Crystal record: Cs2TaSI5 (I4mm)

The starting structure is a guess, made by putting other elements into another crystal's structure, and relaxing or resizing it with learned potentials.

Structure relaxed by HSE06 in our DFT code. Relaxed separately: r2SCAN (our DFT code) and r2SCAN+rVV10+SOC (our DFT code).

Computing times, on virtual CPUs of a shared AMD EPYC server
Method | k-points | One run
HSE06 (our DFT code) | 5×5×5 | 84 s on 8 CPUs
r2SCAN (our DFT code) | 5×5×5 | 1.7 min on 1 CPU
r2SCAN+rVV10+SOC (our DFT code) | 5×5×5 | 1.8 min on 4 CPUs
rMS-RPBEl (VASP) | 5×5×5 | not given
RS-DDH (VASP) | 3×3×3 | not given
One run is the wall time to compute the 9-atom cell from scratch, at fixed geometry with those k-points, plus any analysis of its bands, orbitals and charges, which differs between methods. One run of RS-DDH (VASP) leaves out the run for its permittivity.

The formation energy's elemental references include the I2 molecule and the S8 molecule.

Band gap (eV): HSE06 gives 1.94, r2SCAN gives 1.23, r2SCAN+rVV10+SOC gives 0.90
Formation energy (eV/atom): HSE06 gives −1.227, r2SCAN gives −1.344, r2SCAN+rVV10+SOC gives −1.432
Volume per atom (Å³): HSE06 gives 44.31, r2SCAN gives 42.92, r2SCAN+rVV10+SOC gives 40.30
Harmonic-mean hole mass (m_e): r2SCAN gives 0.91, r2SCAN+rVV10+SOC gives 0.72

In HSE06 the gap is indirect. rMS-RPBEl in the program VASP disagrees on the volume per atom, giving 53.19 Å³. The machine-learned potential MACE-MPA-0 disagrees on the volume per atom, giving 49.27 Å³.

At 0 K, HSE06 finds no imaginary vibration at the zone centre, though PBEsol in our DFT code finds a vibration that is very soft or unstable.

data_Cs2TaSI5
_symmetry_space_group_name_H-M 'I4mm'
_symmetry_Int_Tables_number 107
_cell_length_a 8.177
_cell_length_b 8.177
_cell_length_c 11.928
_cell_angle_alpha 90
_cell_angle_beta 90
_cell_angle_gamma 90
loop_
_atom_site_label
_atom_site_fract_x
_atom_site_fract_y
_atom_site_fract_z
S1 0 0 0.0396
I1 0 0 0.4758
I2 0.2404 0.2404 0.247
Cs1 0 0.5 0.4989
Ta1 0 0 0.2214